Relaxed structures from a DFT study of Nb on Al's site at the antiphase boundary on (110) in RuAl (Pm-3m)

They can include metastable forms and reference structures, such as a clean host or a free molecule. Learned potentials proposed many of the starting structures, and made any amorphous part.

A guest at one site (Al65NbRu66), relaxed in r2SCAN:
132
Lattice="0 8.4377 0 -8.9495 0 0 -1.4916 0.5593 23.3739" pbc="T T T"
Ru -8.939 1.82 0.94
Ru -5.959 1.819 0.94
Ru -2.974 1.82 0.94
Al -7.449 3.93 0.941
Al -4.469 3.929 0.942
Al -1.482 3.929 0.942
Ru -8.941 6.037 0.943
Ru -5.957 6.037 0.943
Ru -2.975 6.037 0.943
Al -7.45 8.147 0.937
Al -4.47 8.148 0.932
Al -1.48 8.148 0.932
Al -4.467 1.831 3.048
Al -1.479 1.831 3.048
Ru -8.938 3.94 3.046
Ru -5.956 3.94 3.047
Ru -2.973 3.939 3.045
Ru -8.94 8.158 3.037
Ru -5.956 8.158 3.038
Ru -2.974 8.157 3.027
Al -7.448 1.83 3.055
Al -7.448 6.049 3.058
Al -4.468 6.048 3.055
Al -1.479 6.048 3.055
Ru -2.972 1.842 5.144
Al -7.449 8.165 5.138
Al -4.446 8.162 5.131
Al -1.501 8.161 5.13
Ru -8.944 1.831 5.157
Ru -5.952 1.831 5.157
Al -7.448 3.945 5.161
Al -4.471 3.946 5.16
Al -1.475 3.946 5.159
Ru -8.939 6.062 5.165
Ru -5.956 6.062 5.165
Ru -2.973 6.051 5.154
Al -4.445 1.837 7.233
Al -1.502 1.837 7.234
Al -7.45 1.857 7.221
Al -7.45 6.032 7.25
Al -4.461 6.048 7.248
Al -1.487 6.048 7.248
Ru -8.947 3.938 7.296
Ru -5.95 3.938 7.295
Ru -2.973 3.946 7.272
Ru -8.948 8.167 7.269
Ru -5.952 8.168 7.269
Ru -2.974 8.155 7.273
Al -7.447 3.978 9.323
Al -4.427 3.986 9.32
Al -1.519 3.984 9.321
Al -4.445 8.192 9.327
Al -1.5 8.195 9.329
Ru -8.966 1.875 9.449
Ru -5.926 1.874 9.448
Nb -7.447 8.219 9.352
Ru -2.973 1.849 9.469
Ru -8.95 6.058 9.482
Ru -5.946 6.059 9.483
Ru -2.971 6.081 9.478
Ru -7.454 2.313 11.557
Ru -4.472 2.346 11.568
Ru -1.489 2.345 11.568
Ru -7.454 6.567 11.626
Ru -4.469 6.556 11.585
Ru -1.491 6.556 11.585
Al -8.936 4.435 11.731
Al -5.974 4.435 11.73
Al -2.979 4.444 11.74
Al -2.98 8.663 11.746
Al -8.961 8.659 11.77
Al -5.946 8.66 11.771
Al -8.942 2.351 13.791
Al -5.964 2.351 13.792
Al -2.978 2.359 13.794
Ru -7.452 4.452 13.778
Ru -4.473 4.462 13.768
Ru -1.484 4.462 13.769
Al -8.952 6.572 13.815
Al -5.954 6.572 13.815
Al -2.977 6.571 13.805
Ru -7.453 8.679 13.794
Ru -4.464 8.683 13.783
Ru -1.49 8.684 13.783
Ru -7.453 2.356 15.893
Ru -4.472 2.352 15.89
Ru -1.486 2.352 15.889
Al -8.951 4.464 15.891
Al -5.956 4.464 15.891
Al -2.978 4.462 15.885
Ru -7.454 6.564 15.9
Ru -4.468 6.571 15.9
Ru -1.491 6.572 15.899
Al -8.944 8.682 15.898
Al -5.963 8.681 15.897
Al -2.978 8.685 15.9
Al -8.946 2.361 17.993
Al -5.961 2.361 17.994
Al -2.979 2.36 17.992
Ru -7.454 4.471 18.003
Ru -4.469 4.471 18.002
Ru -1.49 4.471 18.003
Al -8.946 6.58 17.998
Al -5.962 6.58 17.999
Al -2.979 6.581 18.001
Ru -7.454 8.691 18.005
Ru -4.472 8.69 18.005
Ru -1.487 8.691 18.005
Ru -7.453 2.371 20.103
Ru -4.47 2.37 20.104
Ru -1.487 2.37 20.103
Al -8.945 4.479 20.106
Al -5.96 4.478 20.107
Al -2.978 4.479 20.108
Ru -7.454 6.588 20.106
Ru -4.471 6.589 20.107
Ru -1.486 6.589 20.107
Al -8.944 8.697 20.107
Al -5.961 8.697 20.108
Al -2.978 8.697 20.108
Al -8.943 2.374 22.208
Al -5.96 2.374 22.209
Al -2.976 2.373 22.209
Ru -7.451 4.483 22.21
Ru -4.468 4.483 22.212
Ru -1.484 4.483 22.211
Al -8.942 6.593 22.212
Al -5.96 6.593 22.211
Al -2.976 6.593 22.212
Ru -7.452 8.702 22.208
Ru -4.468 8.702 22.209
Ru -1.483 8.702 22.208

A guest at one site (Al65NbRu66), relaxed in r2SCAN:
132
Lattice="0 8.4377 0 -8.9495 0 0 -1.4916 0.5593 23.3739" pbc="T T T"
Ru -8.941 1.814 0.931
Ru -5.955 1.814 0.931
Ru -2.974 1.814 0.917
Al -7.449 3.924 0.94
Al -4.467 3.927 0.936
Al -1.482 3.927 0.936
Ru -8.939 6.033 0.941
Ru -5.958 6.033 0.941
Ru -2.973 6.033 0.941
Al -7.449 8.145 0.94
Al -4.467 8.142 0.936
Al -1.482 8.142 0.937
Al -7.448 1.818 3.031
Al -4.442 1.817 3.018
Al -1.505 1.817 3.018
Ru -8.941 3.922 3.045
Ru -5.953 3.923 3.045
Ru -2.973 3.931 3.037
Ru -2.974 8.142 3.038
Ru -8.941 8.151 3.044
Ru -5.954 8.15 3.045
Al -7.448 6.036 3.055
Al -4.468 6.037 3.055
Al -1.478 6.037 3.055
Ru -8.964 1.818 5.128
Ru -5.934 1.819 5.126
Al -7.449 3.947 5.141
Al -7.448 8.124 5.142
Ru -2.973 1.82 5.16
Al -4.452 3.933 5.151
Al -1.496 3.934 5.151
Ru -8.945 6.039 5.167
Ru -5.951 6.039 5.166
Ru -2.973 6.039 5.156
Al -4.453 8.138 5.152
Al -1.495 8.137 5.152
Nb -7.449 1.816 7.212
Al -4.454 1.811 7.267
Al -1.496 1.812 7.267
Ru -8.959 3.95 7.282
Ru -2.976 3.914 7.287
Ru -5.94 3.951 7.281
Al -7.449 6.03 7.254
Al -4.43 6.032 7.258
Al -1.519 6.03 7.258
Ru -8.957 8.114 7.286
Ru -5.942 8.114 7.287
Ru -2.974 8.149 7.286
Al -7.448 3.958 9.339
Al -4.454 3.952 9.335
Al -1.49 3.952 9.335
Al -7.447 8.158 9.345
Al -4.452 8.169 9.334
Al -1.492 8.169 9.334
Ru -8.952 1.826 9.504
Ru -5.939 1.826 9.507
Ru -2.972 1.832 9.504
Ru -8.946 6.046 9.472
Ru -5.948 6.045 9.472
Ru -2.971 6.047 9.485
Ru -7.458 2.361 11.596
Ru -4.468 2.361 11.602
Ru -1.497 2.362 11.601
Ru -7.454 6.574 11.574
Ru -4.474 6.575 11.578
Ru -1.487 6.574 11.579
Al -8.947 4.454 11.741
Al -5.962 4.453 11.739
Al -2.98 4.459 11.745
Al -8.948 8.673 11.744
Al -5.962 8.673 11.744
Al -2.979 8.67 11.745
Al -8.944 2.38 13.809
Al -5.963 2.38 13.808
Al -2.976 2.381 13.808
Ru -7.451 4.489 13.775
Ru -4.47 4.49 13.776
Ru -1.486 4.49 13.778
Al -8.942 6.598 13.798
Al -5.962 6.599 13.797
Al -2.978 6.598 13.799
Ru -7.452 8.706 13.776
Ru -4.469 8.706 13.775
Ru -1.486 8.705 13.776
Ru -7.453 2.37 15.897
Ru -4.47 2.371 15.896
Ru -1.487 2.371 15.897
Al -8.944 4.483 15.889
Al -5.962 4.483 15.89
Al -2.978 4.483 15.89
Ru -7.453 6.59 15.893
Ru -4.471 6.59 15.892
Ru -1.487 6.59 15.893
Al -8.945 8.701 15.89
Al -5.961 8.702 15.89
Al -2.978 8.702 15.891
Al -8.945 2.374 17.995
Al -5.962 2.374 17.995
Al -2.979 2.375 17.995
Ru -7.455 4.485 18
Ru -4.471 4.485 18
Ru -1.487 4.485 18
Al -8.945 6.593 17.994
Al -5.961 6.593 17.995
Al -2.98 6.593 17.995
Ru -7.455 8.703 18
Ru -4.471 8.703 18
Ru -1.487 8.703 18.001
Ru -7.454 2.378 20.1
Ru -4.47 2.378 20.1
Ru -1.486 2.378 20.1
Al -8.944 4.486 20.104
Al -5.961 4.486 20.103
Al -2.977 4.486 20.103
Ru -7.454 6.597 20.103
Ru -4.471 6.597 20.105
Ru -1.487 6.597 20.103
Al -8.944 8.705 20.104
Al -5.961 8.706 20.103
Al -2.978 8.705 20.103
Al -8.943 2.375 22.204
Al -5.963 2.375 22.197
Al -2.972 2.375 22.198
Ru -7.451 4.485 22.206
Ru -4.468 4.485 22.206
Ru -1.484 4.485 22.206
Al -8.943 6.594 22.209
Al -5.96 6.594 22.211
Al -2.975 6.594 22.211
Ru -7.451 8.702 22.206
Ru -4.468 8.703 22.206
Ru -1.485 8.702 22.206

A guest at one site (Al65NbRu66), relaxed in r2SCAN:
132
Lattice="0 8.4377 0 -8.9495 0 0 -1.4916 0.5593 23.3739" pbc="T T T"
Ru -8.942 1.809 0.94
Ru -5.955 1.81 0.939
Ru -2.975 1.816 0.931
Al -7.45 3.923 0.941
Al -4.469 3.923 0.939
Al -1.48 3.923 0.939
Ru -8.943 6.035 0.94
Ru -5.955 6.034 0.939
Ru -2.974 6.028 0.931
Al -7.45 8.142 0.922
Al -4.448 8.142 0.908
Al -1.502 8.142 0.907
Al -7.449 1.83 3.042
Al -4.452 1.823 3.045
Al -1.496 1.824 3.045
Ru -2.973 3.926 3.041
Al -7.449 6.022 3.042
Al -4.453 6.029 3.045
Al -1.495 6.028 3.045
Ru -8.966 8.144 3.013
Ru -5.932 8.145 3.013
Ru -2.973 8.144 3.042
Ru -8.944 3.926 3.054
Ru -5.952 3.926 3.053
Nb -7.449 8.145 5.148
Ru -8.963 1.843 5.165
Ru -5.934 1.843 5.164
Ru -2.974 1.808 5.166
Al -7.448 3.925 5.162
Al -4.43 3.926 5.164
Al -1.519 3.925 5.164
Ru -8.963 6.012 5.164
Ru -5.935 6.012 5.164
Ru -2.974 6.048 5.166
Al -4.457 8.144 5.164
Al -1.492 8.145 5.164
Al -7.449 1.826 7.274
Al -4.456 1.816 7.274
Al -1.494 1.817 7.273
Ru -8.943 3.922 7.278
Ru -5.955 3.922 7.278
Ru -2.976 3.921 7.293
Al -7.449 6.018 7.273
Al -4.456 6.024 7.272
Al -1.494 6.023 7.273
Ru -8.96 8.14 7.317
Ru -5.94 8.141 7.318
Ru -2.975 8.14 7.295
Al -7.447 3.953 9.32
Al -4.473 3.954 9.322
Al -1.474 3.954 9.321
Al -7.449 8.173 9.346
Al -4.444 8.174 9.358
Al -1.501 8.174 9.359
Ru -8.939 1.827 9.484
Ru -5.954 1.826 9.485
Ru -2.971 1.838 9.489
Ru -2.973 6.042 9.487
Ru -8.939 6.054 9.483
Ru -5.955 6.055 9.484
Ru -7.454 2.358 11.58
Ru -4.472 2.359 11.583
Ru -1.487 2.359 11.582
Ru -7.454 6.576 11.582
Ru -4.473 6.578 11.585
Ru -1.488 6.579 11.583
Al -8.945 4.454 11.738
Al -5.963 4.454 11.738
Al -2.979 4.454 11.735
Al -8.945 8.675 11.743
Al -5.962 8.674 11.743
Al -2.978 8.676 11.751
Al -8.943 2.382 13.796
Al -5.961 2.381 13.797
Al -2.976 2.381 13.797
Ru -7.452 4.489 13.773
Ru -4.468 4.489 13.772
Ru -1.486 4.489 13.771
Al -8.944 6.599 13.797
Al -5.961 6.599 13.798
Al -2.977 6.6 13.798
Ru -7.451 8.707 13.774
Ru -4.469 8.708 13.777
Ru -1.484 8.708 13.777
Ru -7.453 2.372 15.89
Ru -4.47 2.372 15.89
Ru -1.486 2.373 15.889
Al -8.945 4.484 15.886
Al -5.96 4.484 15.887
Al -2.979 4.484 15.888
Ru -7.453 6.59 15.89
Ru -4.47 6.591 15.89
Ru -1.487 6.59 15.89
Al -8.944 8.702 15.888
Al -5.962 8.703 15.888
Al -2.977 8.703 15.888
Al -8.945 2.374 17.99
Al -5.962 2.375 17.99
Al -2.978 2.375 17.99
Ru -7.455 4.484 17.997
Ru -4.471 4.484 17.999
Ru -1.487 4.484 17.998
Al -8.945 6.594 17.991
Al -5.962 6.593 17.991
Al -2.978 6.593 17.991
Ru -7.454 8.703 17.995
Ru -4.47 8.703 17.995
Ru -1.487 8.704 17.996
Ru -7.454 2.378 20.099
Ru -4.47 2.378 20.098
Ru -1.486 2.378 20.099
Al -8.944 4.486 20.101
Al -5.962 4.486 20.103
Al -2.976 4.486 20.103
Ru -7.454 6.596 20.099
Ru -4.47 6.596 20.099
Ru -1.486 6.596 20.099
Al -8.944 8.705 20.097
Al -5.965 8.705 20.093
Al -2.974 8.705 20.093
Al -8.943 2.373 22.209
Al -5.961 2.376 22.204
Al -2.975 2.376 22.205
Ru -7.453 4.483 22.205
Ru -4.468 4.484 22.204
Ru -1.483 4.483 22.205
Al -8.943 6.594 22.209
Al -5.961 6.591 22.204
Al -2.974 6.591 22.204
Ru -7.45 8.702 22.198
Ru -4.468 8.702 22.186
Ru -1.485 8.703 22.197

A guest at one site (Al65NbRu66), relaxed in r2SCAN:
132
Lattice="0 8.4377 0 -8.9495 0 0 -1.4916 0.5593 23.3739" pbc="T T T"
Ru -8.965 1.84 0.946
Ru -5.932 1.84 0.945
Ru -2.974 1.804 0.946
Al -7.449 3.923 0.944
Al -4.431 3.923 0.945
Al -1.518 3.923 0.943
Ru -8.965 6.004 0.947
Ru -5.932 6.004 0.945
Ru -2.973 6.04 0.946
Nb -7.449 8.142 0.947
Al -4.457 8.142 0.944
Al -1.492 8.143 0.942
Al -7.447 1.825 3.07
Al -4.453 1.822 3.072
Al -1.494 1.823 3.072
Ru -8.941 3.923 3.05
Ru -5.953 3.923 3.05
Ru -2.973 3.923 3.062
Al -7.448 6.022 3.071
Al -4.452 6.025 3.072
Al -1.494 6.025 3.072
Ru -8.965 8.142 3.088
Ru -5.929 8.142 3.09
Ru -2.972 8.142 3.061
Ru -8.94 1.814 5.168
Ru -5.956 1.813 5.168
Ru -2.973 1.82 5.177
Al -7.448 3.924 5.17
Al -4.469 3.924 5.169
Al -1.479 3.924 5.169
Ru -8.941 6.038 5.169
Ru -5.956 6.039 5.169
Ru -2.973 6.033 5.177
Al -7.449 8.143 5.185
Al -4.447 8.143 5.201
Al -1.499 8.143 5.2
Al -7.449 1.807 7.261
Al -4.467 1.808 7.266
Al -1.481 1.808 7.266
Ru -8.941 3.917 7.289
Ru -5.957 3.918 7.29
Ru -2.975 3.917 7.288
Al -7.449 6.025 7.261
Al -4.467 6.024 7.266
Al -1.482 6.024 7.266
Ru -8.942 8.136 7.297
Ru -5.958 8.136 7.297
Ru -2.975 8.136 7.307
Al -7.447 3.952 9.323
Al -4.464 3.952 9.322
Al -1.481 3.952 9.322
Al -7.448 8.17 9.328
Al -4.468 8.17 9.334
Al -1.478 8.171 9.335
Ru -8.937 1.829 9.481
Ru -5.955 1.828 9.481
Ru -2.971 1.829 9.481
Ru -8.938 6.047 9.481
Ru -5.956 6.047 9.481
Ru -2.972 6.046 9.482
Ru -7.454 2.363 11.577
Ru -4.472 2.363 11.576
Ru -1.487 2.362 11.576
Ru -7.456 6.581 11.576
Ru -4.472 6.581 11.576
Ru -1.488 6.582 11.576
Al -8.946 4.458 11.731
Al -5.963 4.458 11.732
Al -2.979 4.458 11.732
Al -8.945 8.678 11.732
Al -5.963 8.678 11.731
Al -2.979 8.677 11.732
Al -8.944 2.384 13.791
Al -5.961 2.384 13.79
Al -2.977 2.384 13.79
Ru -7.453 4.491 13.767
Ru -4.469 4.491 13.767
Ru -1.486 4.491 13.767
Al -8.944 6.603 13.79
Al -5.961 6.602 13.79
Al -2.977 6.602 13.79
Ru -7.453 8.711 13.764
Ru -4.469 8.71 13.764
Ru -1.485 8.711 13.765
Ru -7.454 2.374 15.883
Ru -4.471 2.375 15.883
Ru -1.487 2.374 15.883
Al -8.945 4.486 15.881
Al -5.962 4.486 15.882
Al -2.978 4.486 15.882
Ru -7.454 6.593 15.883
Ru -4.471 6.593 15.883
Ru -1.487 6.593 15.883
Al -8.945 8.705 15.878
Al -5.965 8.705 15.873
Al -2.975 8.705 15.873
Al -8.945 2.375 17.988
Al -5.964 2.378 17.984
Al -2.977 2.377 17.984
Ru -7.456 4.486 17.993
Ru -4.471 4.486 17.992
Ru -1.486 4.486 17.992
Al -8.945 6.596 17.988
Al -5.964 6.593 17.984
Al -2.977 6.593 17.984
Ru -7.453 8.705 17.985
Ru -4.471 8.705 17.973
Ru -1.488 8.705 17.985
Ru -7.453 2.376 20.096
Ru -4.471 2.383 20.088
Ru -1.488 2.376 20.096
Al -8.945 4.487 20.102
Al -5.964 4.486 20.101
Al -2.974 4.487 20.101
Ru -7.452 6.599 20.096
Ru -4.471 6.594 20.088
Ru -1.488 6.601 20.096
Al -8.944 8.706 20.085
Al -5.944 8.706 20.071
Al -2.996 8.705 20.069
Al -8.943 2.386 22.198
Al -5.948 2.382 22.197
Al -2.988 2.381 22.198
Ru -7.448 4.484 22.213
Ru -4.468 4.484 22.2
Ru -1.488 4.484 22.213
Al -8.943 6.581 22.198
Al -5.947 6.586 22.197
Al -2.989 6.586 22.197
Ru -7.427 8.703 22.175
Ru -4.469 8.703 22.201
Ru -1.509 8.702 22.174

A guest at one site (Al65NbRu66), relaxed in r2SCAN:
132
Lattice="0 8.4377 0 -8.9495 0 0 -1.4916 0.5593 23.3739" pbc="T T T"
Ru -8.943 6.031 0.946
Ru -5.953 6.031 0.945
Ru -8.963 1.814 0.983
Ru -5.933 1.813 0.984
Ru -2.972 1.812 0.955
Al -7.449 3.936 0.959
Al -4.453 3.93 0.959
Al -1.496 3.931 0.959
Ru -2.974 6.032 0.957
Al -7.449 8.13 0.957
Al -4.454 8.135 0.958
Al -1.493 8.135 0.959
Al -7.449 1.814 3.079
Al -4.447 1.814 3.092
Al -1.498 1.815 3.091
Ru -8.94 3.921 3.058
Ru -5.955 3.92 3.058
Ru -2.972 3.927 3.067
Al -7.447 6.033 3.062
Al -4.467 6.033 3.062
Al -1.479 6.034 3.061
Ru -8.939 8.144 3.058
Ru -5.955 8.145 3.058
Ru -2.972 8.139 3.066
Ru -8.942 1.817 5.175
Ru -5.955 1.817 5.176
Ru -2.973 1.816 5.185
Al -7.448 3.922 5.17
Al -4.466 3.925 5.173
Al -1.481 3.926 5.173
Ru -8.937 6.036 5.168
Ru -5.958 6.036 5.169
Ru -2.973 6.036 5.168
Al -7.448 8.145 5.169
Al -4.466 8.141 5.173
Al -1.481 8.141 5.173
Al -7.449 1.807 7.264
Al -4.469 1.807 7.269
Al -1.48 1.807 7.27
Ru -8.941 3.918 7.288
Ru -5.958 3.918 7.288
Ru -2.974 3.918 7.288
Al -7.448 6.025 7.263
Al -4.466 6.025 7.261
Al -1.482 6.026 7.26
Ru -8.94 8.136 7.288
Ru -5.958 8.136 7.288
Ru -2.974 8.136 7.288
Al -7.447 3.952 9.322
Al -4.464 3.952 9.321
Al -1.481 3.952 9.322
Al -7.447 8.171 9.322
Al -4.463 8.169 9.322
Al -1.481 8.17 9.322
Ru -8.938 1.828 9.478
Ru -5.955 1.828 9.478
Ru -2.972 1.828 9.478
Ru -8.937 6.049 9.476
Ru -5.955 6.048 9.477
Ru -2.971 6.047 9.477
Ru -7.456 2.362 11.572
Ru -4.472 2.363 11.572
Ru -1.489 2.363 11.572
Ru -7.456 6.58 11.574
Ru -4.473 6.582 11.573
Ru -1.489 6.581 11.573
Al -8.947 4.458 11.728
Al -5.963 4.458 11.728
Al -2.98 4.459 11.727
Al -8.946 8.676 11.728
Al -5.963 8.676 11.728
Al -2.98 8.676 11.728
Al -8.944 2.384 13.786
Al -5.964 2.384 13.78
Al -2.975 2.384 13.781
Ru -7.453 4.492 13.762
Ru -4.47 4.492 13.762
Ru -1.486 4.492 13.762
Al -8.945 6.603 13.787
Al -5.962 6.603 13.79
Al -2.977 6.603 13.789
Ru -7.453 8.71 13.762
Ru -4.47 8.71 13.762
Ru -1.486 8.711 13.762
Ru -7.452 2.374 15.875
Ru -4.471 2.374 15.865
Ru -1.489 2.374 15.874
Al -8.945 4.484 15.881
Al -5.963 4.487 15.877
Al -2.978 4.487 15.877
Ru -7.456 6.593 15.882
Ru -4.471 6.593 15.882
Ru -1.486 6.593 15.881
Al -8.945 8.706 15.88
Al -5.963 8.703 15.876
Al -2.977 8.703 15.877
Al -8.945 2.376 17.971
Al -5.946 2.376 17.959
Al -2.997 2.376 17.957
Ru -7.454 4.484 17.992
Ru -4.472 4.489 17.984
Ru -1.489 4.483 17.992
Al -8.947 6.595 17.988
Al -5.965 6.595 17.988
Al -2.976 6.595 17.988
Ru -7.453 8.707 17.992
Ru -4.472 8.702 17.983
Ru -1.489 8.708 17.991
Ru -7.43 2.377 20.067
Ru -4.472 2.379 20.095
Ru -1.511 2.377 20.066
Al -8.945 4.498 20.093
Al -5.95 4.493 20.091
Al -2.989 4.493 20.092
Ru -7.45 6.597 20.104
Ru -4.47 6.596 20.093
Ru -1.491 6.597 20.104
Al -8.945 8.692 20.091
Al -5.948 8.698 20.091
Al -2.991 8.698 20.091
Nb -8.942 2.375 22.212
Al -5.952 2.375 22.213
Al -2.984 2.375 22.211
Ru -7.426 4.512 22.212
Ru -4.469 4.474 22.212
Ru -1.509 4.512 22.213
Al -8.942 6.594 22.212
Al -5.924 6.594 22.213
Al -3.011 6.593 22.211
Ru -7.426 8.675 22.21
Ru -4.467 8.713 22.212
Ru -1.509 8.675 22.212
